Relaxed structures from a DFT study of Si on Fe's site at the 1/2⟨111⟩ edge dislocation in Fe (Im-3m)

They can include metastable forms and reference structures, such as a clean host or a free molecule. Learned potentials proposed many of the starting structures, and made any amorphous part.

The defect in the dipole's cell (Fe413Si, net moment 943.1 μB), relaxed in RPBE with the first 233 atoms held:
414
Lattice="28.8571 0 0 0.4601 24.302 -2.3368 0 0 7.0104" pbc="T T T"
Fe 3.03 15.437 -1.166
Fe 10.342 15.411 -1.198
Fe 5.468 15.49 -1.177
Fe 7.91 15.481 -1.188
Fe 2.925 19.487 -1.174
Fe 5.448 19.534 -1.18
Fe 7.968 19.529 -1.183
Fe 10.491 19.472 -1.189
Fe 29.063 23.362 -1.181
Fe 2.821 23.474 -1.182
Fe 5.424 23.541 -1.181
Fe 8.023 23.536 -1.177
Fe 10.628 23.46 -1.176
Fe 2.915 5.142 -0.064
Fe 28.783 9.1 -0.054
Fe 2.311 9.251 -0.061
Fe 26.78 0.944 -0.008
Fe 13.74 0.964 -0.013
Fe 0.549 1.071 -0.01
Fe 11.109 1.099 -0.01
Fe 3.186 1.189 -0.013
Fe 5.828 1.248 -0.012
Fe 8.47 1.211 -0.008
Fe 16.495 4.833 -0.001
Fe 19.018 4.776 -0.006
Fe 21.538 4.771 -0.01
Fe 24.061 4.819 -0.016
Fe 13.961 4.927 0.011
Fe 26.592 4.905 -0.027
Fe 0.289 5.014 -0.045
Fe 11.392 5.044 0.03
Fe 5.758 5.228 -0.026
Fe 8.711 5.183 0.043
Fe 14.227 9.005 0.023
Fe 11.831 9.144 0.037
Fe 9.452 9.302 0.034
Fe 4.689 9.391 -0.038
Fe 7.072 9.419 0.002
Fe 2.25 13.361 -0.005
Fe 4.665 13.447 -0.009
Fe 9.506 13.398 -0.017
Fe 7.088 13.461 -0.014
Fe 2.163 17.444 0.007
Fe 4.634 17.507 -0.006
Fe 7.11 17.518 -0.016
Fe 9.582 17.476 -0.026
Fe 2.012 21.458 -0.012
Fe 4.582 21.529 -0.014
Fe 7.143 21.545 -0.011
Fe 9.708 21.5 -0.01
Fe 3.989 7.301 1.024
Fe 23.175 6.814 1.149
Fe 25.643 6.891 1.134
Fe 28.095 6.998 1.107
Fe 1.65 7.131 1.064
Fe 1.472 11.263 1.141
Fe 3.871 11.389 1.146
Fe 8.722 15.464 1.146
Fe 18.134 2.784 1.157
Fe 20.696 2.759 1.159
Fe 23.259 2.795 1.161
Fe 15.561 2.864 1.159
Fe 25.834 2.881 1.157
Fe 12.964 2.98 1.162
Fe 28.434 2.996 1.153
Fe 2.218 3.128 1.152
Fe 10.323 3.118 1.163
Fe 4.911 3.227 1.159
Fe 7.631 3.224 1.157
Fe 18.226 6.809 1.169
Fe 20.7 6.785 1.16
Fe 15.76 6.883 1.184
Fe 13.311 6.99 1.209
Fe 6.277 7.383 1.156
Fe 11.085 11.263 1.173
Fe 6.279 11.443 1.156
Fe 8.687 11.389 1.167
Fe 3.842 15.461 1.167
Fe 6.282 15.494 1.156
Fe 3.766 19.508 1.161
Fe 6.288 19.538 1.156
Fe 8.808 19.515 1.152
Fe 1.079 23.402 1.155
Fe 11.499 23.423 1.161
Fe 3.69 23.502 1.155
Fe 6.29 23.548 1.157
Fe 8.89 23.518 1.16
Fe 10.902 7.126 1.251
Fe 8.564 7.299 1.29
Fe 14.614 0.921 2.323
Fe 27.654 0.986 2.328
Fe 1.427 1.114 2.326
Fe 11.988 1.054 2.325
Fe 4.066 1.218 2.324
Fe 6.708 1.246 2.328
Fe 9.35 1.18 2.329
Fe 17.337 4.809 2.334
Fe 19.858 4.768 2.329
Fe 22.378 4.782 2.325
Fe 24.903 4.844 2.318
Fe 14.808 4.893 2.343
Fe 27.439 4.939 2.305
Fe 1.152 5.053 2.284
Fe 3.833 5.187 2.271
Fe 6.786 5.226 2.34
Fe 27.182 9.01 2.294
Fe 0.723 9.148 2.278
Fe 3.103 9.303 2.28
Fe 5.483 9.419 2.311
Fe 3.054 13.396 2.331
Fe 7.895 13.448 2.322
Fe 10.309 13.363 2.319
Fe 5.472 13.461 2.327
Fe 2.986 17.47 2.34
Fe 5.46 17.516 2.328
Fe 7.935 17.51 2.319
Fe 10.404 17.451 2.306
Fe 2.87 21.486 2.324
Fe 5.436 21.541 2.324
Fe 7.997 21.536 2.327
Fe 10.565 21.472 2.327
Fe 12.255 5.003 2.36
Fe 9.629 5.136 2.378
Fe 12.627 9.095 2.37
Fe 10.243 9.249 2.376
Fe 7.866 9.39 2.351
Fe 28.905 7.039 3.431
Fe 2.44 7.182 3.382
Fe 4.756 7.35 3.377
Fe 16.42 2.832 3.494
Fe 18.988 2.769 3.494
Fe 21.55 2.764 3.497
Fe 24.116 2.819 3.496
Fe 13.833 2.939 3.498
Fe 26.697 2.917 3.492
Fe 0.451 3.039 3.488
Fe 11.209 3.071 3.5
Fe 3.111 3.171 3.49
Fe 5.817 3.244 3.495
Fe 8.532 3.199 3.496
Fe 19.05 6.795 3.502
Fe 21.525 6.789 3.493
Fe 23.999 6.835 3.481
Fe 16.581 6.854 3.515
Fe 26.463 6.924 3.462
Fe 14.125 6.951 3.536
Fe 11.882 11.214 3.51
Fe 2.27 11.309 3.478
Fe 4.673 11.418 3.485
Fe 7.082 11.437 3.497
Fe 9.487 11.352 3.507
Fe 2.22 15.408 3.512
Fe 9.533 15.44 3.479
Fe 4.654 15.479 3.5
Fe 7.096 15.491 3.49
Fe 2.083 19.462 3.503
Fe 4.607 19.524 3.496
Fe 7.127 19.537 3.492
Fe 9.649 19.496 3.487
Fe 1.951 23.44 3.492
Fe 12.372 23.383 3.498
Fe 4.557 23.525 3.493
Fe 7.157 23.547 3.496
Fe 9.758 23.492 3.498
Fe 11.698 7.077 3.571
Fe 9.333 7.237 3.621
Fe 7.034 7.377 3.561
Fe 28.29 4.976 4.635
Fe 2.024 5.096 4.615
Fe 4.773 5.219 4.62
Fe 27.984 9.053 4.625
Fe 1.518 9.198 4.612
Fe 3.895 9.351 4.624
Fe 25.907 0.903 4.666
Fe 12.864 1.009 4.661
Fe 28.53 1.028 4.664
Fe 10.23 1.141 4.664
Fe 2.307 1.154 4.661
Fe 4.947 1.239 4.66
Fe 7.589 1.234 4.666
Fe 18.177 4.79 4.668
Fe 20.698 4.767 4.664
Fe 23.219 4.798 4.66
Fe 15.652 4.861 4.676
Fe 25.747 4.873 4.651
Fe 13.11 4.964 4.69
Fe 10.52 5.088 4.71
Fe 7.771 5.216 4.704
Fe 13.426 9.048 4.701
Fe 11.036 9.196 4.713
Fe 6.278 9.429 4.661
Fe 8.66 9.35 4.698
Fe 1.448 13.322 4.671
Fe 11.11 13.323 4.654
Fe 3.859 13.425 4.666
Fe 8.701 13.426 4.658
Fe 6.28 13.466 4.662
Fe 3.81 17.491 4.672
Fe 6.285 17.52 4.662
Fe 8.759 17.496 4.652
Fe 1.152 21.425 4.664
Fe 11.425 21.441 4.663
Fe 3.726 21.51 4.661
Fe 6.29 21.546 4.662
Fe 8.852 21.521 4.665
Fe 3.219 7.24 5.703
Fe 17.278 2.805 5.83
Fe 19.842 2.76 5.832
Fe 22.404 2.776 5.834
Fe 24.974 2.848 5.832
Fe 14.699 2.899 5.833
Fe 12.089 3.024 5.836
Fe 27.563 2.955 5.827
Fe 1.332 3.083 5.825
Fe 4.009 3.205 5.829
Fe 6.725 3.243 5.831
Fe 9.43 3.163 5.835
Fe 17.403 6.829 5.847
Fe 19.875 6.787 5.836
Fe 22.351 6.799 5.826
Fe 24.822 6.861 5.813
Fe 27.28 6.96 5.791
Fe 0.853 7.084 5.754
Fe 5.519 7.377 5.761
Fe 0.674 11.216 5.814
Fe 10.287 11.309 5.845
Fe 3.07 11.352 5.816
Fe 5.476 11.437 5.826
Fe 7.885 11.418 5.837
Fe 14.941 6.915 5.864
Fe 12.502 7.032 5.894
Fe 10.112 7.178 5.942
Fe 7.797 7.349 5.946
Fe 19.907 14.875 -1.187
Fe 22.287 14.924 -1.16
Fe 17.53 15.014 -1.227
Fe 15.155 15.167 -1.225
Fe 0.607 15.337 -1.153
Fe 12.758 15.3 -1.211
Fe 21.25 19.017 -1.177
Fe 18.221 19.135 -1.219
Fe 15.578 19.265 -1.214
Fe 0.395 19.401 -1.164
Fe 13.021 19.378 -1.199
Fe 21.156 23.041 -1.177
Fe 18.519 23.085 -1.183
Fe 23.798 23.113 -1.177
Fe 15.877 23.208 -1.177
Fe 26.437 23.236 -1.182
Fe 13.245 23.341 -1.175
Fe 24.67 15.063 -1.128
Fe 27.056 15.211 -1.138
Fe 24.087 19.175 -1.13
Fe 26.7 19.295 -1.148
Fe 19.2 16.956 -0.153
Fe 16.877 17.135 -0.108
Fe 14.485 17.275 -0.071
Fe 16.36 0.843 -0.014
Fe 18.965 0.763 -0.013
Fe 21.56 0.759 -0.008
Fe 24.164 0.831 -0.007
Fe 19.075 8.823 -0.001
Fe 21.517 8.815 -0.013
Fe 16.642 8.894 0.009
Fe 23.955 8.868 -0.024
Fe 26.378 8.97 -0.037
Fe 19.096 12.883 -0.014
Fe 21.511 12.869 -0.009
Fe 16.697 13.001 -0.024
Fe 23.914 12.961 0.002
Fe 14.305 13.142 -0.025
Fe 26.311 13.094 0.006
Fe 28.705 13.235 0
Fe 11.911 13.281 -0.021
Fe 28.562 17.347 0.028
Fe 12.043 17.389 -0.042
Fe 20.267 21.024 -0.016
Fe 17.551 21.146 -0.007
Fe 22.977 21.091 -0.011
Fe 25.658 21.228 -0.007
Fe 14.892 21.285 -0.013
Fe 12.285 21.406 -0.012
Fe 28.281 21.352 -0.007
Fe 21.466 16.909 0.066
Fe 23.762 17.076 0.11
Fe 26.132 17.227 0.06
Fe 25.537 10.986 1.15
Fe 27.935 11.12 1.144
Fe 18.327 14.964 1.119
Fe 15.951 15.115 1.109
Fe 13.56 15.258 1.121
Fe 11.15 15.378 1.135
Fe 19.192 19.072 1.122
Fe 16.455 19.222 1.116
Fe 13.871 19.342 1.133
Fe 11.332 19.444 1.145
Fe 20.705 10.837 1.159
Fe 18.281 10.877 1.167
Fe 23.129 10.878 1.151
Fe 15.874 10.983 1.168
Fe 13.477 11.118 1.172
Fe 20.707 14.864 1.159
Fe 23.088 14.963 1.198
Fe 25.465 15.113 1.208
Fe 27.857 15.255 1.194
Fe 1.412 15.374 1.179
Fe 22.235 19.07 1.195
Fe 24.972 19.216 1.201
Fe 27.557 19.332 1.183
Fe 1.24 19.433 1.169
Fe 19.4 23.056 1.153
Fe 22.036 23.052 1.163
Fe 16.757 23.164 1.159
Fe 24.679 23.153 1.157
Fe 14.121 23.297 1.161
Fe 27.314 23.28 1.155
Fe 17.656 17.078 2.207
Fe 17.23 0.81 2.322
Fe 19.83 0.752 2.326
Fe 22.426 0.775 2.33
Fe 25.034 0.866 2.329
Fe 19.888 8.813 2.332
Fe 22.331 8.825 2.32
Fe 17.451 8.864 2.343
Fe 24.765 8.899 2.309
Fe 19.901 12.869 2.327
Fe 22.316 12.884 2.332
Fe 17.499 12.959 2.316
Fe 24.716 13.001 2.342
Fe 15.103 13.094 2.311
Fe 27.109 13.142 2.341
Fe 12.71 13.236 2.315
Fe 0.648 13.28 2.335
Fe 19.951 16.909 2.253
Fe 15.288 17.231 2.256
Fe 12.86 17.354 2.287
Fe 21.163 21.022 2.332
Fe 18.453 21.096 2.327
Fe 23.879 21.139 2.323
Fe 15.773 21.239 2.323
Fe 26.539 21.272 2.329
Fe 13.151 21.367 2.324
Fe 29.148 21.39 2.328
Fe 15.03 8.965 2.355
Fe 24.541 17.132 2.425
Fe 26.936 17.269 2.386
Fe 0.523 17.382 2.356
Fe 22.218 16.955 2.471
Fe 16.746 15.064 3.445
Fe 17.339 19.18 3.447
Fe 21.513 10.844 3.493
Fe 16.675 10.944 3.503
Fe 19.089 10.857 3.501
Fe 23.932 10.912 3.49
Fe 26.337 11.029 3.486
Fe 14.275 11.072 3.507
Fe 28.733 11.168 3.479
Fe 19.128 14.924 3.478
Fe 21.508 14.875 3.505
Fe 23.885 15.013 3.545
Fe 14.36 15.214 3.454
Fe 26.261 15.165 3.541
Fe 11.955 15.341 3.468
Fe 28.66 15.297 3.525
Fe 20.175 19.019 3.495
Fe 23.205 19.131 3.536
Fe 14.727 19.304 3.464
Fe 25.848 19.257 3.531
Fe 12.176 19.412 3.479
Fe 28.407 19.368 3.515
Fe 20.279 23.043 3.493
Fe 17.638 23.122 3.493
Fe 22.917 23.078 3.499
Fe 25.559 23.194 3.493
Fe 14.999 23.252 3.498
Fe 28.19 23.321 3.492
Fe 18.448 17.037 4.533
Fe 25.573 8.932 4.641
Fe 15.9 13.047 4.648
Fe 16.102 17.187 4.578
Fe 13.672 17.316 4.615
Fe 11.225 17.421 4.638
Fe 18.099 0.782 4.659
Fe 20.695 0.75 4.664
Fe 23.294 0.801 4.667
Fe 15.488 0.881 4.66
Fe 18.262 8.842 4.676
Fe 20.703 8.811 4.665
Fe 23.144 8.845 4.653
Fe 15.835 8.927 4.687
Fe 18.297 12.92 4.654
Fe 20.706 12.857 4.664
Fe 23.116 12.921 4.675
Fe 25.513 13.048 4.68
Fe 13.508 13.19 4.65
Fe 27.906 13.189 4.676
Si 20.709 16.83 4.665
Fe 25.317 17.183 4.748
Fe 27.749 17.31 4.711
Fe 1.342 17.415 4.687
Fe 19.354 21.055 4.661
Fe 22.075 21.051 4.666
Fe 16.657 21.19 4.662
Fe 24.773 21.181 4.665
Fe 14.018 21.327 4.66
Fe 27.413 21.313 4.667
Fe 22.97 17.036 4.794
Fe 19.896 10.843 5.836
Fe 17.478 10.909 5.839
Fe 22.321 10.858 5.828
Fe 24.735 10.947 5.826
Fe 15.074 11.026 5.842
Fe 27.137 11.074 5.82
Fe 12.68 11.166 5.846

The defect in the dipole's cell (Fe413Si, net moment 943.2 μB), relaxed in RPBE with the first 234 atoms held:
414
Lattice="28.8571 0 0 0.4601 24.302 -2.3368 0 0 7.0104" pbc="T T T"
Fe 3.03 15.437 -1.166
Fe 10.342 15.411 -1.198
Fe 5.468 15.49 -1.177
Fe 7.91 15.481 -1.188
Fe 2.925 19.487 -1.174
Fe 5.448 19.534 -1.18
Fe 7.968 19.529 -1.183
Fe 10.491 19.472 -1.189
Fe 13.246 23.34 -1.177
Fe 29.063 23.362 -1.181
Fe 2.821 23.474 -1.182
Fe 5.424 23.541 -1.181
Fe 8.023 23.536 -1.177
Fe 10.628 23.46 -1.176
Fe 2.915 5.142 -0.064
Fe 28.783 9.1 -0.054
Fe 2.311 9.251 -0.061
Fe 26.78 0.944 -0.008
Fe 13.74 0.964 -0.013
Fe 0.549 1.071 -0.01
Fe 11.109 1.099 -0.01
Fe 3.186 1.189 -0.013
Fe 5.828 1.248 -0.012
Fe 8.47 1.211 -0.008
Fe 16.495 4.833 -0.001
Fe 19.018 4.776 -0.006
Fe 21.538 4.771 -0.01
Fe 24.061 4.819 -0.016
Fe 13.961 4.927 0.011
Fe 26.592 4.905 -0.027
Fe 0.289 5.014 -0.045
Fe 11.392 5.044 0.03
Fe 5.758 5.228 -0.026
Fe 8.711 5.183 0.043
Fe 14.227 9.005 0.023
Fe 11.831 9.144 0.037
Fe 9.452 9.302 0.034
Fe 4.689 9.391 -0.038
Fe 7.072 9.419 0.002
Fe 11.911 13.28 -0.021
Fe 2.25 13.361 -0.005
Fe 4.665 13.447 -0.009
Fe 9.506 13.398 -0.017
Fe 7.088 13.461 -0.014
Fe 4.634 17.507 -0.006
Fe 7.11 17.518 -0.016
Fe 9.582 17.476 -0.026
Fe 12.287 21.405 -0.013
Fe 2.012 21.458 -0.012
Fe 4.582 21.529 -0.014
Fe 7.143 21.545 -0.011
Fe 9.708 21.5 -0.01
Fe 3.989 7.301 1.024
Fe 23.175 6.814 1.149
Fe 25.643 6.891 1.134
Fe 28.095 6.998 1.107
Fe 1.65 7.131 1.064
Fe 1.472 11.263 1.141
Fe 3.871 11.389 1.146
Fe 11.15 15.378 1.134
Fe 8.722 15.464 1.146
Fe 11.333 19.443 1.145
Fe 18.134 2.784 1.157
Fe 20.696 2.759 1.159
Fe 23.259 2.795 1.161
Fe 15.561 2.864 1.159
Fe 25.834 2.881 1.157
Fe 12.964 2.98 1.162
Fe 28.434 2.996 1.153
Fe 2.218 3.128 1.152
Fe 10.323 3.118 1.163
Fe 4.911 3.227 1.159
Fe 7.631 3.224 1.157
Fe 18.226 6.809 1.169
Fe 20.7 6.785 1.16
Fe 15.76 6.883 1.184
Fe 13.311 6.99 1.209
Fe 6.277 7.383 1.156
Fe 11.085 11.263 1.173
Fe 6.279 11.443 1.156
Fe 8.687 11.389 1.167
Fe 3.842 15.461 1.167
Fe 6.282 15.494 1.156
Fe 3.766 19.508 1.161
Fe 6.288 19.538 1.156
Fe 8.808 19.515 1.152
Fe 1.079 23.402 1.155
Fe 11.499 23.423 1.161
Fe 3.69 23.502 1.155
Fe 6.29 23.548 1.157
Fe 8.89 23.518 1.16
Fe 10.902 7.126 1.251
Fe 8.564 7.299 1.29
Fe 14.614 0.921 2.323
Fe 27.654 0.986 2.328
Fe 1.427 1.114 2.326
Fe 11.988 1.054 2.325
Fe 4.066 1.218 2.324
Fe 6.708 1.246 2.328
Fe 9.35 1.18 2.329
Fe 17.337 4.809 2.334
Fe 19.858 4.768 2.329
Fe 22.378 4.782 2.325
Fe 24.903 4.844 2.318
Fe 14.808 4.893 2.343
Fe 27.439 4.939 2.305
Fe 1.152 5.053 2.284
Fe 3.833 5.187 2.271
Fe 6.786 5.226 2.34
Fe 0.723 9.148 2.278
Fe 3.103 9.303 2.28
Fe 5.483 9.419 2.311
Fe 3.054 13.396 2.331
Fe 7.895 13.448 2.322
Fe 10.309 13.363 2.319
Fe 5.472 13.461 2.327
Fe 2.986 17.47 2.34
Fe 5.46 17.516 2.328
Fe 7.935 17.51 2.319
Fe 10.404 17.451 2.306
Fe 2.87 21.486 2.324
Fe 5.436 21.541 2.324
Fe 7.997 21.536 2.327
Fe 10.565 21.472 2.327
Fe 12.255 5.003 2.36
Fe 9.629 5.136 2.378
Fe 15.03 8.964 2.354
Fe 12.627 9.095 2.37
Fe 10.243 9.249 2.376
Fe 7.866 9.39 2.351
Fe 28.905 7.039 3.431
Fe 2.44 7.182 3.382
Fe 4.756 7.35 3.377
Fe 16.42 2.832 3.494
Fe 18.988 2.769 3.494
Fe 21.55 2.764 3.497
Fe 24.116 2.819 3.496
Fe 13.833 2.939 3.498
Fe 26.697 2.917 3.492
Fe 0.451 3.039 3.488
Fe 11.209 3.071 3.5
Fe 3.111 3.171 3.49
Fe 5.817 3.244 3.495
Fe 8.532 3.199 3.496
Fe 19.05 6.795 3.502
Fe 21.525 6.789 3.493
Fe 23.999 6.835 3.481
Fe 16.581 6.854 3.515
Fe 26.463 6.924 3.462
Fe 14.125 6.951 3.536
Fe 11.882 11.214 3.51
Fe 2.27 11.309 3.478
Fe 4.673 11.418 3.485
Fe 7.082 11.437 3.497
Fe 9.487 11.352 3.507
Fe 9.533 15.44 3.479
Fe 4.654 15.479 3.5
Fe 7.096 15.491 3.49
Fe 4.607 19.524 3.496
Fe 7.127 19.537 3.492
Fe 9.649 19.496 3.487
Fe 1.951 23.44 3.492
Fe 12.372 23.383 3.498
Fe 4.557 23.525 3.493
Fe 7.157 23.547 3.496
Fe 9.758 23.492 3.498
Fe 11.698 7.077 3.571
Fe 9.333 7.237 3.621
Fe 7.034 7.377 3.561
Fe 28.29 4.976 4.635
Fe 2.024 5.096 4.615
Fe 4.773 5.219 4.62
Fe 27.984 9.053 4.625
Fe 1.518 9.198 4.612
Fe 3.895 9.351 4.624
Fe 11.225 17.422 4.637
Fe 15.487 0.881 4.66
Fe 12.864 1.009 4.661
Fe 28.53 1.028 4.664
Fe 10.23 1.141 4.664
Fe 2.307 1.154 4.661
Fe 4.947 1.239 4.66
Fe 7.589 1.234 4.666
Fe 18.177 4.79 4.668
Fe 20.698 4.767 4.664
Fe 23.219 4.798 4.66
Fe 15.652 4.861 4.676
Fe 25.747 4.873 4.651
Fe 13.11 4.964 4.69
Fe 10.52 5.088 4.71
Fe 7.771 5.216 4.704
Fe 13.426 9.048 4.701
Fe 11.036 9.196 4.713
Fe 6.278 9.429 4.661
Fe 8.66 9.35 4.698
Fe 11.11 13.323 4.654
Fe 3.859 13.425 4.666
Fe 8.701 13.426 4.658
Fe 6.28 13.466 4.662
Fe 3.81 17.491 4.672
Fe 6.285 17.52 4.662
Fe 8.759 17.496 4.652
Fe 11.425 21.441 4.663
Fe 3.726 21.51 4.661
Fe 6.29 21.546 4.662
Fe 8.852 21.521 4.665
Fe 3.219 7.24 5.703
Fe 17.278 2.805 5.83
Fe 19.842 2.76 5.832
Fe 22.404 2.776 5.834
Fe 24.974 2.848 5.832
Fe 14.699 2.899 5.833
Fe 12.089 3.024 5.836
Fe 27.563 2.955 5.827
Fe 1.332 3.083 5.825
Fe 4.009 3.205 5.829
Fe 6.725 3.243 5.831
Fe 9.43 3.163 5.835
Fe 17.403 6.829 5.847
Fe 19.875 6.787 5.836
Fe 22.351 6.799 5.826
Fe 24.822 6.861 5.813
Fe 27.28 6.96 5.791
Fe 0.853 7.084 5.754
Fe 5.519 7.377 5.761
Fe 12.679 11.165 5.846
Fe 10.287 11.309 5.845
Fe 3.07 11.352 5.816
Fe 5.476 11.437 5.826
Fe 7.885 11.418 5.837
Fe 14.941 6.915 5.864
Fe 12.502 7.032 5.894
Fe 10.112 7.178 5.942
Fe 7.797 7.349 5.946
Fe 19.927 14.897 -1.194
Fe 22.306 14.898 -1.165
Fe 17.544 15.02 -1.231
Fe 15.162 15.169 -1.226
Fe 0.61 15.337 -1.153
Fe 12.76 15.3 -1.212
Fe 21.143 19.024 -1.166
Fe 18.227 19.139 -1.236
Fe 15.581 19.265 -1.218
Fe 0.395 19.403 -1.164
Fe 13.021 19.377 -1.201
Fe 21.151 23.042 -1.177
Fe 18.51 23.094 -1.18
Fe 23.79 23.104 -1.174
Fe 15.873 23.21 -1.177
Fe 26.432 23.233 -1.181
Fe 24.684 15.054 -1.13
Fe 27.064 15.208 -1.138
Fe 24.078 19.164 -1.137
Fe 26.699 19.294 -1.149
Fe 19.239 16.994 -0.141
Fe 16.907 17.145 -0.111
Fe 14.488 17.276 -0.071
Fe 16.357 0.847 -0.013
Fe 18.963 0.765 -0.013
Fe 21.559 0.757 -0.007
Fe 24.161 0.828 -0.005
Fe 19.074 8.826 -0.003
Fe 21.516 8.814 -0.014
Fe 16.642 8.895 0.008
Fe 23.955 8.867 -0.025
Fe 26.379 8.968 -0.038
Fe 19.1 12.894 -0.022
Fe 21.51 12.862 -0.012
Fe 16.7 13.007 -0.029
Fe 23.918 12.953 0
Fe 14.308 13.144 -0.026
Fe 26.314 13.09 0.004
Fe 28.707 13.234 0
Si 21.503 16.842 0.04
Fe 28.568 17.348 0.028
Fe 2.165 17.445 0.007
Fe 12.046 17.388 -0.043
Fe 20.237 21.038 -0.013
Fe 22.956 21.073 -0.006
Fe 17.534 21.151 -0.014
Fe 25.646 21.22 -0.009
Fe 14.886 21.286 -0.017
Fe 28.278 21.352 -0.008
Fe 23.767 17.081 0.115
Fe 26.128 17.224 0.063
Fe 25.538 10.983 1.148
Fe 27.936 11.119 1.144
Fe 18.329 14.975 1.109
Fe 15.956 15.122 1.106
Fe 13.562 15.258 1.12
Fe 19.103 19.107 1.123
Fe 16.435 19.226 1.115
Fe 13.868 19.341 1.131
Fe 20.703 10.839 1.157
Fe 18.283 10.884 1.161
Fe 23.127 10.877 1.15
Fe 15.875 10.987 1.165
Fe 13.477 11.119 1.171
Fe 20.706 14.864 1.153
Fe 23.086 14.958 1.18
Fe 25.47 15.106 1.207
Fe 27.861 15.254 1.193
Fe 1.415 15.374 1.179
Fe 22.182 19.028 1.176
Fe 24.958 19.213 1.201
Fe 27.551 19.332 1.182
Fe 1.239 19.434 1.169
Fe 22.029 23.05 1.162
Fe 19.392 23.065 1.154
Fe 24.67 23.144 1.16
Fe 16.751 23.169 1.159
Fe 14.118 23.298 1.16
Fe 27.309 23.277 1.155
Fe 19.987 16.933 2.199
Fe 17.675 17.089 2.213
Fe 17.227 0.814 2.324
Fe 19.829 0.754 2.326
Fe 22.424 0.773 2.331
Fe 25.032 0.863 2.331
Fe 19.887 8.813 2.331
Fe 22.33 8.825 2.319
Fe 17.451 8.867 2.341
Fe 24.765 8.896 2.307
Fe 27.183 9.009 2.293
Fe 19.9 12.868 2.321
Fe 22.315 12.885 2.327
Fe 17.498 12.964 2.31
Fe 24.716 12.996 2.337
Fe 15.105 13.097 2.309
Fe 27.111 13.138 2.34
Fe 12.711 13.236 2.314
Fe 0.649 13.279 2.335
Fe 15.297 17.233 2.253
Fe 12.862 17.353 2.287
Fe 21.153 21.024 2.321
Fe 18.429 21.116 2.33
Fe 23.858 21.12 2.327
Fe 15.761 21.243 2.322
Fe 26.528 21.268 2.329
Fe 13.147 21.367 2.323
Fe 29.144 21.39 2.328
Fe 22.253 16.928 2.438
Fe 24.559 17.121 2.434
Fe 26.944 17.268 2.386
Fe 0.525 17.383 2.357
Fe 16.751 15.07 3.441
Fe 17.323 19.182 3.445
Fe 21.512 10.841 3.491
Fe 16.675 10.947 3.501
Fe 19.087 10.858 3.5
Fe 23.934 10.904 3.484
Fe 26.339 11.025 3.483
Fe 14.275 11.073 3.506
Fe 28.734 11.166 3.479
Fe 19.127 14.933 3.458
Fe 21.508 14.871 3.502
Fe 23.888 14.999 3.537
Fe 14.363 15.214 3.452
Fe 26.267 15.157 3.54
Fe 11.957 15.341 3.467
Fe 28.663 15.296 3.525
Fe 2.222 15.408 3.511
Fe 20.113 19.058 3.468
Fe 23.136 19.098 3.536
Fe 14.72 19.303 3.462
Fe 25.831 19.253 3.532
Fe 12.175 19.411 3.478
Fe 28.403 19.368 3.514
Fe 2.083 19.463 3.502
Fe 20.273 23.046 3.492
Fe 17.63 23.131 3.496
Fe 22.909 23.071 3.501
Fe 25.552 23.189 3.494
Fe 14.994 23.255 3.497
Fe 28.187 23.32 3.492
Fe 18.445 17.027 4.531
Fe 25.573 8.93 4.64
Fe 15.902 13.051 4.645
Fe 13.51 13.19 4.649
Fe 20.731 16.909 4.635
Fe 16.095 17.187 4.578
Fe 13.677 17.315 4.614
Fe 18.096 0.786 4.66
Fe 20.694 0.751 4.665
Fe 23.292 0.797 4.668
Fe 25.904 0.902 4.667
Fe 18.262 8.842 4.675
Fe 20.702 8.811 4.664
Fe 23.143 8.842 4.652
Fe 15.835 8.929 4.686
Fe 18.301 12.928 4.65
Fe 20.706 12.863 4.661
Fe 23.12 12.908 4.668
Fe 25.517 13.04 4.677
Fe 27.909 13.186 4.675
Fe 1.45 13.322 4.67
Fe 25.343 17.175 4.749
Fe 27.752 17.309 4.713
Fe 1.344 17.416 4.687
Fe 22.05 21.038 4.669
Fe 19.336 21.076 4.664
Fe 16.647 21.197 4.658
Fe 24.756 21.173 4.662
Fe 14.016 21.327 4.658
Fe 27.406 21.311 4.665
Fe 1.151 21.426 4.663
Fe 23.006 16.99 4.812
Fe 19.896 10.845 5.833
Fe 17.478 10.913 5.836
Fe 22.32 10.855 5.826
Fe 24.736 10.942 5.823
Fe 15.074 11.029 5.841
Fe 27.138 11.071 5.819
Fe 0.675 11.215 5.815
